Relaxed surfaces of La3Te4 (I-43d)

Miller indices refer to the conventional cell with roughly a = 9.6 Å. A slab's termination, or an adsorbate's site, needn't be the most stable one. Unless it was free, the lattice is the bulk crystal's, which may come from another functional.

A (211) slab (12 La and 16 Te atoms), relaxed in RPBE with the first 10 atoms held:
28
Lattice="8.482 0 0 0 13.8511 0 0 0 23.4415" pbc="T T F"
La 2.121 8.657 10.42
La 6.362 12.12 10.42
Te 3.816 0 11.623
Te 8.057 6.926 11.623
Te 5.23 9.347 11.818
Te 0.989 11.43 11.818
Te 2.689 3.463 12.42
Te 6.93 3.463 12.42
La 0.707 0.866 12.92
La 4.948 6.06 12.92
Te 2.809 1.934 7.921
Te 7.05 4.991 7.921
Te 8.366 10.215 8.428
Te 4.125 10.561 8.428
La 6.217 7.903 9.039
La 1.976 12.874 9.039
Te 7.83 0.937 9.658
La 5.135 3.062 9.714
La 0.894 3.864 9.714
Te 3.589 5.988 9.658
La 7.816 9.416 13.798
La 3.575 11.36 13.798
La 4.753 1.484 14.103
La 0.512 5.442 14.103
Te 2.378 8.134 14.116
Te 6.619 12.643 14.116
Te 6.621 6.968 15.529
Te 2.38 13.808 15.529

A (211) slab (12 La and 16 Te atoms), relaxed in RPBE with the first 16 atoms held:
28
Lattice="8.482 0 0 0 13.8511 0 0 0 23.4415" pbc="T T F"
Te 6.621 6.968 6.662
Te 2.38 13.808 6.662
La 4.753 1.484 8.089
La 0.512 5.442 8.089
Te 2.378 8.134 8.076
Te 6.619 12.643 8.076
La 7.816 9.416 8.394
La 3.575 11.36 8.394
La 0.707 0.866 9.272
La 4.948 6.06 9.272
Te 2.689 3.463 9.772
Te 6.93 3.463 9.772
Te 5.23 9.347 10.373
Te 0.989 11.43 10.373
Te 3.816 0 10.568
Te 8.057 6.926 10.568
La 2.19 8.771 11.681
La 6.431 12.006 11.681
Te 7.819 0.902 12.499
La 5.108 3.063 12.466
La 0.867 3.863 12.466
Te 3.578 6.023 12.499
La 6.229 7.887 13.156
La 1.988 12.89 13.156
Te 8.398 10.197 13.746
Te 4.157 10.579 13.746
Te 2.787 1.954 14.274
Te 7.028 4.971 14.274

A (211) slab (12 La and 16 Te atoms), relaxed in RPBE with the first 16 atoms held:
28
Lattice="8.482 0 0 0 13.8511 0 0 0 23.4415" pbc="T T F"
Te 2.809 1.934 6.671
Te 7.05 4.991 6.671
Te 8.366 10.215 7.178
Te 4.125 10.561 7.178
La 6.217 7.903 7.789
La 1.976 12.874 7.789
Te 7.83 0.937 8.408
Te 3.589 5.988 8.408
La 5.135 3.062 8.464
La 0.894 3.864 8.464
La 2.121 8.657 9.17
La 6.362 12.12 9.17
Te 3.816 0 10.373
Te 8.057 6.926 10.373
Te 5.23 9.347 10.568
Te 0.989 11.43 10.568
Te 6.923 3.367 11.523
Te 2.683 3.559 11.528
La 0.709 0.752 11.615
La 4.946 6.171 11.611
La 7.799 9.466 12.547
La 3.555 11.313 12.547
Te 2.362 8.17 12.9
Te 6.601 12.607 12.897
La 4.701 1.387 12.956
La 0.46 5.541 12.95
Te 6.542 7.084 14.295
Te 2.298 13.699 14.299
